Relaxed surfaces of Ca2GeSnO6 (R3)

Miller indices refer to the conventional cell with roughly a = 5.3 Å, c = 15.2 Å. A slab's termination, or an adsorbate's site, needn't be the most stable one. Unless it was free, the lattice is the bulk crystal's, which may come from another functional.

A (0001) slab (6 Ca, 3 Ge, 18 O and 3 Sn atoms), relaxed in r2SCAN with the first 10 atoms held:
30
Lattice="5.3347 0 0 -2.6673 4.62 0 0 0 29.2518" pbc="T T F"
Ca 0 3.08 12.559
O 1.638 0.289 13.472
O 4.265 1.274 13.472
O 2.099 3.056 13.472
Ge 2.667 1.54 14.456
Sn 0 0 14.775
O 3.528 0.282 15.698
O 1.147 1.424 15.698
O 3.327 2.915 15.698
Ca 0 3.08 16.693
Ca 0 0 7.829
O -0.984 1.841 8.43
O 1.565 2.847 8.43
O -0.581 4.552 8.43
Ge 0 3.08 9.445
Sn 2.667 1.54 9.612
O 0.876 1.805 10.639
O -1.542 2.959 10.639
O 0.666 4.476 10.639
Ca 0 0 11.64
Ca 2.667 1.54 17.581
O -0.607 1.495 18.566
O 1.676 3.347 18.566
O -1.069 4.398 18.566
Ge 0 0 19.626
Sn 0 3.08 19.792
O 0.622 1.417 20.796
O -1.751 3.373 20.796
O 1.129 4.45 20.796
Ca 2.667 1.54 21.47

A (01-12) slab (6 Ca, 3 Ge, 18 O and 3 Sn atoms), relaxed in r2SCAN with the first 10 atoms held:
30
Lattice="5.3347 0 0 0 5.9143 0 0 0 25.5719" pbc="T T F"
O 3.327 1.404 11.454
O 4.265 4.564 11.695
Ca 0 2.339 11.831
Ge 2.667 5.542 11.981
O 1.638 4.051 12.536
O 1.147 0.627 12.727
Sn 0 5.012 13.461
Ca 2.667 2.319 13.622
O 3.528 0.033 13.702
O 4.766 3.086 14.118
O 0.603 3.607 7.45
Ca 2.509 4.738 7.703
O 1.514 0.957 7.834
Ge 0.093 2.094 8.228
O 4.301 0.616 8.472
O 3.762 3.084 8.799
Sn 2.682 1.486 9.492
Ca 5.284 4.772 9.624
O 0.886 2.452 9.853
O 2.115 5.479 10.157
O 0.612 4.933 15.43
O 1.596 2.177 15.549
Ca 2.7 5.777 15.785
Ge 0.007 3.127 15.945
O 4.37 1.609 16.518
O 3.815 4.08 16.783
Sn 2.609 2.513 17.284
O 0.916 3.55 17.638
Ca 0.104 5.734 17.654
O 2.163 0.724 17.977

A (10-17) slab (12 Ca, 6 Ge, 36 O and 6 Sn atoms), relaxed in r2SCAN with the first 26 atoms held:
60
Lattice="5.3347 0 0 -2.6673 11.9037 0 0 0 27.3149" pbc="T T F"
O 1.147 5.826 11.429
O 1.598 0.834 11.549
Ca 0 10.715 11.61
Ca 2.667 8.932 11.786
O 3.528 6.861 11.914
O 4.306 1.726 11.967
Ge 2.667 5.194 12.505
O 2.099 3.404 12.752
O 0.659 8.66 12.756
Sn 0 6.724 12.869
O -1.52 10.01 13.389
O -1.07 5.017 13.508
Ca 0 2.995 13.569
Ca 2.667 1.212 13.745
O 1.638 5.909 13.926
O 0.861 11.044 13.873
Ge 0 9.378 14.465
O 0.659 0.94 14.716
O -0.569 7.587 14.712
Sn 2.667 10.908 14.829
O 3.814 2.29 15.348
Ca 2.667 7.179 15.529
O 1.598 9.201 15.468
Ca 0 5.396 15.705
O 0.861 3.324 15.833
O -1.029 10.093 15.886
O -1.564 8.926 7.748
O 0.817 10.127 8.021
Ca 2.738 0.299 8.058
O 0.681 0.127 8.739
Ge -0.082 8.606 8.817
O -0.271 6.794 8.869
Sn 2.655 10.111 8.94
O 3.79 1.607 9.453
Ca 2.849 6.687 9.661
O 1.569 8.503 9.761
O 0.9 2.645 9.91
Ca 0.042 4.708 9.863
O -1.064 9.345 10.185
Ge 0.002 1.014 10.453
O 3.288 4.482 10.654
O 2.068 11.134 10.722
Sn 2.673 2.51 10.917
Ge 0.003 1.69 16.412
O 3.341 5.113 16.684
O 2.117 11.74 16.725
Sn 2.661 3.166 16.902
O 1.149 6.556 17.177
O 1.572 1.457 17.398
Ca -0.016 11.42 17.394
O 3.55 7.585 17.688
Ca 2.484 9.497 17.687
O 4.359 2.402 17.845
Ge 2.655 5.959 18.363
O 0.37 9.416 18.548
O 2.049 4.185 18.643
Sn 0.035 7.429 18.638
Ca -0.044 3.874 19.223
O -1.072 5.802 19.305
O 1.659 6.798 19.659

A (2-1-13) slab (10 Ca, 5 Ge, 30 O and 5 Sn atoms), relaxed in r2SCAN with the first 16 atoms held:
50
Lattice="5.9143 0 0 2.4059 8.9212 0 0 0 26.3847" pbc="T T F"
O 3.81 0.276 11.094
O 4.844 3.599 11.347
Ca 1.216 2.862 11.799
Ca 7.151 6.047 12.227
O 3.461 5.147 12.821
O 4.389 8.661 12.785
Sn 3.909 0.541 13.123
O 2.948 2.419 13.228
O 5.439 1.894 13.275
Ge 4.439 3.588 13.272
O 6.216 4.412 13.453
O 7.25 7.735 13.706
Ca 3.622 6.998 14.158
Ca 1.237 1.262 14.585
O 4.389 3.876 15.144
O 3.461 0.362 15.18
Ca 5.02 6.338 7.815
O 7.133 5.775 8.046
O 5.542 0.555 8.079
O 2.773 2.674 8.124
Sn 1.383 1.261 8.504
Ge 1.906 4.29 8.746
O 4.89 8.427 8.734
O 6.38 3.181 8.81
O 3.741 4.936 8.808
Ca 7.276 7.824 9.386
Ca 4.52 2.226 9.478
O 1.21 0.998 10.507
O 1.996 4.549 10.562
Sn 3.93 5.331 10.812
O 5.489 6.682 10.755
O 3.01 7.22 10.856
Ge 4.51 8.375 10.932
Sn 6.227 4.72 15.485
Ge 6.862 7.748 15.605
O 1.892 6.037 15.65
O 5.335 6.61 15.702
O 2.709 8.562 15.724
O 1.329 3.013 15.971
Ca 3.775 2.008 16.799
Ca 3.407 5.204 17.09
O 6.91 8.096 17.479
O 5.735 4.447 17.555
Sn 2.931 8.783 17.727
O 2.014 1.168 17.784
Ge 1.027 2.86 17.783
O 5.556 1.747 18.155
O 2.389 3.752 18.39
O 3.694 7.102 18.427
Ca 5.826 6.532 18.479
